Relaxed surfaces of Lu2CY (P63mc)

Miller indices refer to the conventional cell with roughly a = 3.5 Å, c = 35.1 Å. A slab's termination, or an adsorbate's site, needn't be the most stable one. Unless it was free, the lattice is the bulk crystal's, which may come from another functional.

A (0001) slab (4 C, 8 Lu and 4 Y atoms, net moment 0.3 μB), relaxed in r2SCAN+D4 with the first 10 atoms held:
16
Lattice="3.5144 0 0 -1.7572 3.0435 0 0 0 47.2346" pbc="T T F"
Y 0 0 13.366
Y 0 2.029 16.288
Lu 1.757 1.015 19.436
C 0 2.029 20.715
Lu 0 0 22.028
Lu 0 2.029 25.206
C 0 0 26.519
Lu 1.757 1.015 27.799
Y 0 0 30.923
Y 1.757 1.015 33.844
Lu 1.757 1.015 7.685
C 0 0 8.935
Lu 0 2.029 10.268
Lu 0 2.029 36.946
C 1.757 1.015 38.282
Lu 0 0 39.53

A (10-14) slab (16 C, 32 Lu and 16 Y atoms, net moment 8.1 μB), relaxed in r2SCAN+D4 with the first 35 atoms held:
64
Lattice="3.5144 0 0 0 37.1634 0 0 0 29.6795" pbc="T T F"
C 1.757 12.182 11.976
C 1.757 18.329 11.96
C 1.757 36.911 11.96
Y 1.757 25.916 12.443
Lu 0 35.339 12.489
Lu 0 19.207 13.338
Y 1.757 3.909 13.403
Y 0 7.002 13.401
Lu 0 13.09 13.365
Lu 1.757 16.425 13.447
Y 1.757 22.49 13.403
Lu 0 31.671 13.365
Lu 1.757 10.308 13.474
C 1.757 30.099 13.893
Lu 1.757 0.293 14.296
Lu 0 28.558 14.433
C 0 17.332 14.835
C 0 35.914 14.835
C 0 11.185 14.852
Y 0 24.919 15.318
Lu 1.757 34.342 15.364
Lu 1.757 12.093 16.24
Lu 1.757 18.21 16.213
Lu 1.757 30.674 16.24
Y 0 2.912 16.278
Y 1.757 6.004 16.277
Lu 0 9.311 16.35
Lu 0 15.428 16.323
Y 0 21.493 16.278
C 0 29.102 16.769
Lu 0 36.459 17.172
Lu 1.757 27.561 17.308
C 1.757 10.187 17.727
C 1.757 16.335 17.711
C 1.757 34.917 17.711
Y 1.757 5.923 7.585
Y 0 9.029 7.612
Lu 1.757 12.339 7.813
Lu 1.757 2.242 8.593
C 0 13.036 9.126
C 0 0.832 9.214
Lu 1.757 36.406 9.66
Y 1.757 7.971 10.417
Y 0 4.886 10.468
Lu 1.757 14.079 10.456
Lu 0 11.261 10.615
Lu 1.757 32.633 10.551
Lu 0 17.514 10.671
C 0 31.186 11.119
Lu 0 1.329 11.477
Lu 1.757 29.604 11.571
Lu 0 33.457 18.236
Y 1.757 23.937 18.31
Lu 0 11.017 19.012
Lu 0 17.274 19.05
Lu 0 29.651 19.089
Lu 1.757 14.47 19.266
Y 1.757 20.557 19.254
C 1.757 28.062 19.558
Lu 0 26.653 20.199
C 0 15.525 20.559
Y 0 22.934 21.151
Lu 1.757 16.274 21.88
Y 0 19.392 22.063

A (10-10) slab (16 C, 32 Lu and 16 Y atoms, net moment 4.6 μB), relaxed in r2SCAN+D4:
64
Lattice="3.5144 0 0 0 35.1127 0 0 0 28.4887" pbc="T T F"
Lu 1.757 13.381 7.792
Y 0 10.321 8.623
Lu 0 4.246 8.734
C 0 14.467 8.809
Lu 0 19.115 8.852
Y 1.757 24.801 9.632
C 1.757 3.114 9.711
Y 1.757 7.316 9.65
Lu 1.757 15.895 9.711
C 1.757 20.282 9.817
Lu 1.757 33.546 9.766
Lu 0 1.682 10.596
Y 0 27.71 10.593
Lu 0 21.67 10.727
C 0 32.371 10.726
Lu 0 13.318 10.814
Lu 1.757 30.982 11.63
Lu 1.757 4.251 11.728
Y 1.757 10.213 11.69
C 1.757 14.657 11.785
Lu 1.757 19.085 11.814
Y 0 24.852 12.637
C 0 2.908 12.685
Y 0 7.344 12.747
Lu 0 33.575 12.719
Lu 0 15.959 12.782
C 0 20.437 12.782
Y 1.757 27.796 13.611
Lu 1.757 1.601 13.678
C 1.757 32.222 13.684
Lu 1.757 13.378 13.812
Lu 1.757 21.733 13.765
Lu 0 4.177 14.724
Lu 0 30.934 14.677
C 0 14.666 14.805
Lu 0 19.158 14.811
Y 0 10.239 14.878
C 1.757 2.88 15.707
Y 1.757 24.9 15.741
Lu 1.757 33.515 15.707
Lu 1.757 16.019 15.77
C 1.757 20.465 15.804
Y 1.757 7.296 15.852
Lu 0 1.528 16.675
C 0 32.213 16.704
Lu 0 21.807 16.761
Y 0 27.77 16.799
Lu 0 13.426 16.859
Lu 1.757 30.875 17.675
Lu 1.757 4.113 17.761
C 1.757 14.815 17.762
Y 1.757 10.154 17.896
Lu 1.757 19.238 17.892
C 0 2.725 18.672
Lu 0 15.989 18.723
C 0 20.671 18.777
Y 0 24.873 18.838
Lu 0 33.451 18.778
Y 0 7.244 18.856
Lu 1.757 1.559 19.637
C 1.757 32.023 19.68
Lu 1.757 21.802 19.754
Y 1.757 27.877 19.866
Lu 0 30.937 20.697

A (10-15) slab (16 C, 32 Lu and 16 Y atoms, net moment 6.9 μB), relaxed in r2SCAN+D4 with the first 37 atoms held:
64
Lattice="3.5144 0 0 1.7572 38.2686 0 0 0 30.6591" pbc="T T F"
Lu 3.514 36.9 11.893
C 3.514 12.637 12.434
Lu 3.514 33.177 12.491
C 3.514 18.768 12.88
C 1.757 31.569 12.899
Y 3.514 4.28 13.235
Lu 3.514 29.992 13.322
Y 1.757 7.364 13.466
Lu 3.514 10.656 13.787
Lu 3.514 0.607 13.855
Lu 1.757 13.438 13.887
Y 3.514 26.297 13.932
Lu 3.514 16.757 14.22
Lu 1.757 19.539 14.32
C 3.514 37.297 14.276
Y 3.514 22.809 14.631
Lu 1.757 35.69 14.685
C 1.757 11.426 15.227
Lu 1.757 31.967 15.283
C 1.757 17.558 15.673
C 3.514 30.359 15.692
Y 1.757 3.07 16.028
Lu 1.757 28.782 16.114
Y 3.514 6.154 16.259
Lu 1.757 9.446 16.58
Lu 3.514 37.665 16.647
Lu 3.514 12.227 16.68
Y 1.757 25.086 16.724
Lu 1.757 15.547 17.012
Lu 3.514 18.329 17.113
C 1.757 36.087 17.069
Y 1.757 21.599 17.424
Lu 3.514 34.479 17.478
C 3.514 10.216 18.019
Lu 3.514 30.757 18.076
C 3.514 16.347 18.465
C 1.757 29.149 18.485
Y 3.514 6.764 7.587
Y 1.757 9.836 7.815
Lu 3.514 3.047 8.349
Lu 3.514 13.101 8.311
C 1.757 1.581 8.845
Lu 1.757 38.249 9.162
C 1.757 13.717 9.664
Y 1.757 5.506 10.381
Y 3.514 8.591 10.554
Lu 1.757 11.833 11.015
Lu 1.757 1.873 11.15
Lu 3.514 14.653 11.069
C 3.514 0.216 11.482
Lu 1.757 18.056 11.532
Lu 3.514 27.506 18.811
Lu 1.757 10.945 19.362
Y 3.514 23.845 19.618
Lu 3.514 14.361 19.87
Lu 1.757 17.172 19.873
Y 3.514 20.409 20.31
Lu 1.757 29.393 20.802
C 3.514 27.791 21.118
C 1.757 15.31 21.24
Lu 1.757 26.34 21.658
Y 1.757 22.632 22.375
Lu 3.514 15.954 22.617
Y 1.757 19.046 23.033

A (10-13) slab (16 C, 32 Lu and 16 Y atoms, net moment 6.5 μB), relaxed in r2SCAN+D4 with the first 38 atoms held:
64
Lattice="3.5144 0 0 1.7572 36.2805 0 0 0 30.7084" pbc="T T F"
C 1.757 12.904 11.899
Lu 3.514 2.002 12.209
C 1.757 30.916 12.39
Y 1.757 23.293 12.504
Lu 3.514 20.014 12.7
C 1.757 0.507 12.869
Lu 1.757 17.25 13.03
Lu 3.514 29.423 13.05
Lu 3.514 13.919 13.212
Lu 1.757 11.155 13.541
Lu 1.757 35.262 13.52
Y 3.514 7.853 13.731
Y 1.757 4.77 13.977
Y 3.514 25.865 14.222
C 3.514 18.265 14.342
Lu 1.757 31.676 14.684
C 3.514 12.138 14.845
Lu 1.757 1.236 15.155
C 3.514 30.15 15.336
Y 3.514 22.527 15.45
Lu 1.757 19.248 15.646
C 1.757 36.022 15.814
Lu 3.514 16.484 15.975
Lu 1.757 28.657 15.996
Lu 1.757 13.153 16.157
Lu 3.514 10.389 16.487
Lu 3.514 34.497 16.466
Y 1.757 7.087 16.676
Y 3.514 4.004 16.923
Y 1.757 25.099 17.167
C 1.757 17.499 17.287
Lu 3.514 30.91 17.63
C 1.757 11.372 17.79
Lu 3.514 0.47 18.1
C 1.757 29.384 18.281
Y 1.757 21.761 18.396
Lu 3.514 18.482 18.591
C 3.514 35.256 18.76
Lu 1.757 12.675 7.739
Y 3.514 9.377 7.792
Y 1.757 6.277 8.016
C 3.514 13.486 8.985
Lu 1.757 2.679 9.28
C 3.514 1.314 10.009
Lu 1.757 14.642 10.219
Lu 3.514 18.044 10.202
Lu 3.514 11.853 10.624
Lu 3.514 36.052 10.602
Y 1.757 8.557 10.673
Y 3.514 5.483 10.971
C 1.757 18.928 11.436
Lu 3.514 32.333 11.752
Lu 3.514 27.845 18.877
Lu 3.514 12.286 19.012
Lu 1.757 15.699 18.958
Lu 1.757 33.839 19.398
C 3.514 16.83 20.203
Y 3.514 24.317 20.152
Lu 1.757 30.061 20.534
C 3.514 28.508 21.093
Lu 1.757 17.679 21.436
Y 3.514 20.984 21.4
Lu 1.757 27.146 21.819
Y 1.757 23.621 22.981

A (10-12) slab (16 C, 32 Lu and 16 Y atoms, net moment 7.8 μB), relaxed in r2SCAN+D4 with the first 37 atoms held:
64
Lattice="3.5144 0 0 0 35.6365 0 0 0 30.3271" pbc="T T F"
Lu 1.757 0.35 12.205
Y 0 6.156 12.182
Y 1.757 23.974 12.182
Lu 0 30.128 12.219
C 1.757 13.57 12.438
Lu 0 20.723 12.648
Lu 1.757 17.995 13.205
Lu 0 2.731 13.648
Lu 0 14.69 13.662
Y 0 26.679 13.681
Lu 1.757 32.508 13.662
Lu 1.757 11.963 14.218
C 1.757 1.296 14.429
C 0 19.114 14.429
C 0 31.042 14.437
Y 0 8.688 14.68
Y 1.757 5.636 15.181
Y 0 23.454 15.181
Lu 1.757 29.608 15.218
Lu 0 35.467 15.204
C 0 13.05 15.437
Lu 1.757 20.203 15.647
Lu 0 17.475 16.204
Lu 1.757 2.211 16.646
Lu 1.757 14.17 16.66
Y 1.757 26.159 16.679
Lu 0 31.989 16.66
Lu 0 11.443 17.217
C 0 0.776 17.427
C 1.757 18.595 17.427
C 1.757 30.522 17.436
Y 1.757 8.168 17.679
Y 0 5.116 18.18
Y 1.757 22.934 18.18
Lu 0 29.088 18.217
Lu 1.757 34.947 18.203
C 1.757 12.53 18.435
Lu 0 3.686 7.767
Lu 1.757 12.994 8.305
C 1.757 2.387 8.554
Y 0 9.812 8.573
Y 1.757 6.639 9.097
Lu 0 0.891 9.27
C 0 13.908 9.485
Lu 0 18.551 10.322
Lu 1.757 15.161 10.616
Lu 1.757 3.286 10.701
Lu 0 32.972 10.737
Lu 0 12.422 11.257
C 0 1.813 11.438
C 1.757 19.534 11.478
C 1.757 31.63 11.532
Y 1.757 9.182 11.566
Lu 0 19.722 18.613
Lu 1.757 16.973 19.244
Lu 0 13.544 19.574
Lu 1.757 31.432 19.639
Y 0 25.656 19.724
C 0 18.217 20.374
C 0 29.932 20.352
Y 0 22.445 21.241
Lu 1.757 28.635 21.19
Lu 1.757 19.17 21.527
Y 1.757 25.202 22.599

A (10-11) slab (16 C, 32 Lu and 16 Y atoms, net moment 8.6 μB), relaxed in r2SCAN+D4 with the first 33 atoms held:
64
Lattice="3.5144 0 0 1.7572 35.2444 0 0 0 29.9555" pbc="T T F"
Y 3.514 27.327 11.926
Y 3.514 6.75 12.179
Lu 1.757 18.633 12.191
C 3.514 31.737 12.309
Lu 1.757 0.967 12.697
Lu 3.514 15.379 12.927
Lu 1.757 30.376 13.209
C 3.514 19.853 13.315
Lu 1.757 12.71 13.714
Y 3.514 24.241 13.696
Lu 3.514 3.462 13.931
Lu 1.757 21.041 14.437
Lu 3.514 32.87 14.444
Y 3.514 9.485 14.453
C 1.757 2.099 14.831
C 3.514 13.896 14.836
Y 1.757 27.064 14.959
Y 1.757 6.487 15.212
Lu 3.514 18.37 15.223
C 1.757 31.474 15.341
Lu 3.514 0.704 15.729
Lu 1.757 15.116 15.96
Lu 3.514 30.113 16.241
C 1.757 19.59 16.347
Lu 3.514 12.447 16.747
Y 1.757 23.978 16.728
Lu 1.757 3.2 16.963
Y 1.757 9.223 17.485
Lu 3.514 20.778 17.469
Lu 1.757 32.607 17.476
C 3.514 1.836 17.863
C 1.757 13.633 17.868
Y 3.514 26.801 17.991
Lu 1.757 13.236 7.744
Lu 3.514 3.921 7.993
Y 3.514 10.092 8.277
C 3.514 14.246 8.844
C 1.757 2.689 8.887
Y 1.757 6.973 9.066
Lu 3.514 18.936 9.269
Lu 3.514 1.262 9.721
Lu 1.757 15.593 9.86
C 1.757 20.014 10.337
Lu 3.514 12.917 10.734
Y 1.757 24.528 10.684
Lu 1.757 3.767 10.951
Y 1.757 9.716 11.308
Lu 3.514 21.302 11.398
Lu 1.757 33.015 11.43
C 3.514 2.353 11.808
C 1.757 14.172 11.823
Y 3.514 6.244 18.223
Lu 1.757 18.097 18.299
C 3.514 31.22 18.358
Lu 1.757 0.558 18.74
Lu 3.514 14.734 18.921
Lu 1.757 29.802 19.206
C 3.514 19.419 19.333
Y 3.514 23.708 19.804
Lu 1.757 20.47 20.409
Lu 3.514 32.303 20.442
Y 1.757 26.623 21.053
C 1.757 30.865 21.277
Lu 3.514 29.65 22.175
